Relaxed surfaces of AlFeCo2 (Fm-3m)

Miller indices refer to the conventional cell with roughly a = 5.7 Å. A slab's termination, or an adsorbate's site, needn't be the most stable one. Unless it was free, the lattice is the bulk crystal's, which may come from another functional.

A (110) slab (6 Al, 12 Co and 6 Fe atoms, net moment 32.5 μB), relaxed in r2SCAN:
24
Lattice="4.0013 0 0 0 5.6587 0 0 0 24.1432" pbc="T T F"
Al 0 0 7.02
Co 2.001 1.42 7.066
Co 2.001 4.238 7.066
Fe 0 2.829 7.158
Fe 2.001 0 9.049
Co 0 1.409 9.064
Al 2.001 2.829 9.078
Co 0 4.25 9.064
Al 0 0 11.081
Co 2.001 1.412 11.066
Fe 0 2.829 11.074
Co 2.001 4.246 11.066
Fe 2.001 0 13.069
Co 0 1.417 13.077
Al 2.001 2.829 13.062
Co 0 4.242 13.077
Al 0 0 15.065
Co 2.001 1.42 15.079
Fe 0 2.829 15.094
Co 2.001 4.238 15.079
Fe 2.001 0 16.986
Co 0 1.409 17.077
Al 2.001 2.829 17.123
Co 0 4.25 17.077

A (331) slab (16 Al, 32 Co and 16 Fe atoms, net moment 86.4 μB), relaxed in r2SCAN:
64
Lattice="4.0013 0 0 0 17.4413 0 0 0 24.5255" pbc="T T F"
Al 0 0.05 7.172
Co 2.001 16.039 7.408
Co 0 7.33 7.475
Fe 2.001 5.91 7.841
Fe 0 14.716 7.821
Co 2.001 13.319 8.032
Co 0 4.552 8.095
Al 2.001 3.132 8.284
Al 0 11.905 8.32
Co 0 1.861 8.745
Co 2.001 10.527 8.669
Fe 2.001 0.5 8.944
Fe 0 9.174 9.082
Co 2.001 7.824 9.226
Co 0 16.524 9.372
Al 0 6.423 9.694
Al 2.001 15.151 9.689
Co 2.001 5.033 9.997
Co 0 13.764 9.98
Fe 0 3.669 10.327
Fe 2.001 12.373 10.272
Co 2.001 2.303 10.631
Co 0 11.02 10.637
Al 2.001 9.638 10.944
Al 0 0.927 10.983
Co 0 8.264 11.296
Co 2.001 16.991 11.275
Fe 2.001 6.881 11.607
Fe 0 15.606 11.628
Co 2.001 14.218 11.929
Co 0 5.514 11.954
Al 0 12.859 12.248
Al 2.001 4.124 12.277
Co 0 2.765 12.596
Co 2.001 11.468 12.572
Fe 2.001 1.376 12.897
Fe 0 10.101 12.919
Co 2.001 8.718 13.229
Co 0 17.433 13.251
Al 2.001 16.056 13.543
Al 0 7.345 13.582
Co 2.001 5.962 13.888
Co 0 14.679 13.894
Fe 2.001 13.313 14.198
Fe 0 4.609 14.254
Co 2.001 3.218 14.546
Co 0 11.95 14.528
Al 0 1.832 14.837
Al 2.001 10.56 14.832
Co 2.001 0.458 15.153
Co 0 9.158 15.3
Fe 2.001 7.808 15.443
Fe 0 16.482 15.581
Co 2.001 15.121 15.781
Co 0 6.455 15.857
Al 2.001 5.077 16.205
Al 0 13.851 16.242
Co 2.001 12.431 16.431
Co 0 3.663 16.493
Fe 2.001 2.267 16.705
Fe 0 11.072 16.684
Co 0 0.943 17.117
Co 2.001 9.652 17.05
Al 2.001 16.932 17.354

A (111) slab (4 Al, 8 Co and 4 Fe atoms, net moment 20.8 μB), relaxed in r2SCAN with the first 6 atoms held:
16
Lattice="4.0013 0 0 -2.0006 3.4652 0 0 0 26.3914" pbc="T T F"
Fe 2.001 1.155 11.154
Co 0 0 11.971
Al 0 2.31 12.787
Co 2.001 1.155 13.604
Fe 0 0 14.421
Co 0 2.31 15.238
Co 0 0 7.141
Fe 0 2.31 7.974
Co 2.001 1.155 8.6
Al 0 0 9.532
Co 0 2.31 10.337
Al 2.001 1.155 16.038
Co 0 0 16.827
Fe 0 2.31 17.78
Co 2.001 1.155 18.421
Al 0 0 19.217

A (210) slab (18 Al, 36 Co and 18 Fe atoms, net moment 102.4 μB), relaxed in r2SCAN:
72
Lattice="5.6587 0 0 0 12.6532 0 0 0 25.5279" pbc="T T F"
Al 0 0.004 7.089
Fe 2.829 12.616 7.154
Co 1.416 10.786 7.692
Co 4.242 10.786 7.692
Co 1.387 4.736 7.768
Co 4.271 4.736 7.768
Al 2.829 2.639 8.24
Al 0 8.808 8.248
Fe 0 2.627 8.366
Fe 2.829 8.881 8.359
Co 1.424 0.708 8.907
Co 4.235 0.708 8.907
Co 1.454 6.879 8.893
Co 4.204 6.879 8.893
Fe 0 11.397 9.566
Al 2.829 11.416 9.594
Al 0 5.08 9.717
Fe 2.829 5.062 9.683
Co 1.415 3.168 10.221
Co 4.244 3.168 10.221
Co 1.41 9.483 10.174
Co 4.249 9.483 10.174
Fe 0 7.589 10.832
Al 0 1.258 10.862
Fe 2.829 1.28 10.858
Al 2.829 7.589 10.853
Co 1.42 5.707 11.547
Co 4.238 5.707 11.547
Co 1.413 12.021 11.47
Co 4.245 12.021 11.47
Al 0 10.111 12.094
Fe 2.829 10.109 12.091
Fe 0 3.799 12.161
Al 2.829 3.795 12.162
Co 1.412 1.898 12.764
Co 4.247 1.898 12.764
Co 1.414 8.225 12.764
Co 4.244 8.225 12.764
Al 2.829 0.001 13.366
Al 0 6.338 13.434
Fe 2.829 6.34 13.437
Fe 0 12.65 13.367
Co 1.42 10.742 13.981
Co 4.238 10.742 13.981
Co 1.413 4.428 14.058
Co 4.245 4.428 14.058
Al 0 2.538 14.666
Fe 2.829 2.516 14.67
Fe 0 8.86 14.696
Al 2.829 8.86 14.675
Co 1.415 0.628 15.307
Co 4.244 0.628 15.307
Co 1.41 6.966 15.354
Co 4.249 6.966 15.354
Al 0 11.369 15.811
Fe 2.829 11.388 15.845
Al 2.829 5.033 15.934
Fe 0 5.053 15.962
Co 1.424 3.088 16.621
Co 4.235 3.088 16.621
Co 1.454 9.571 16.635
Co 4.204 9.571 16.635
Fe 0 1.169 17.162
Fe 2.829 7.568 17.169
Al 2.829 1.157 17.287
Al 0 7.641 17.279
Co 1.416 5.663 17.836
Co 4.242 5.663 17.836
Co 1.387 11.713 17.76
Co 4.271 11.713 17.76
Al 0 3.792 18.439
Fe 2.829 3.834 18.374
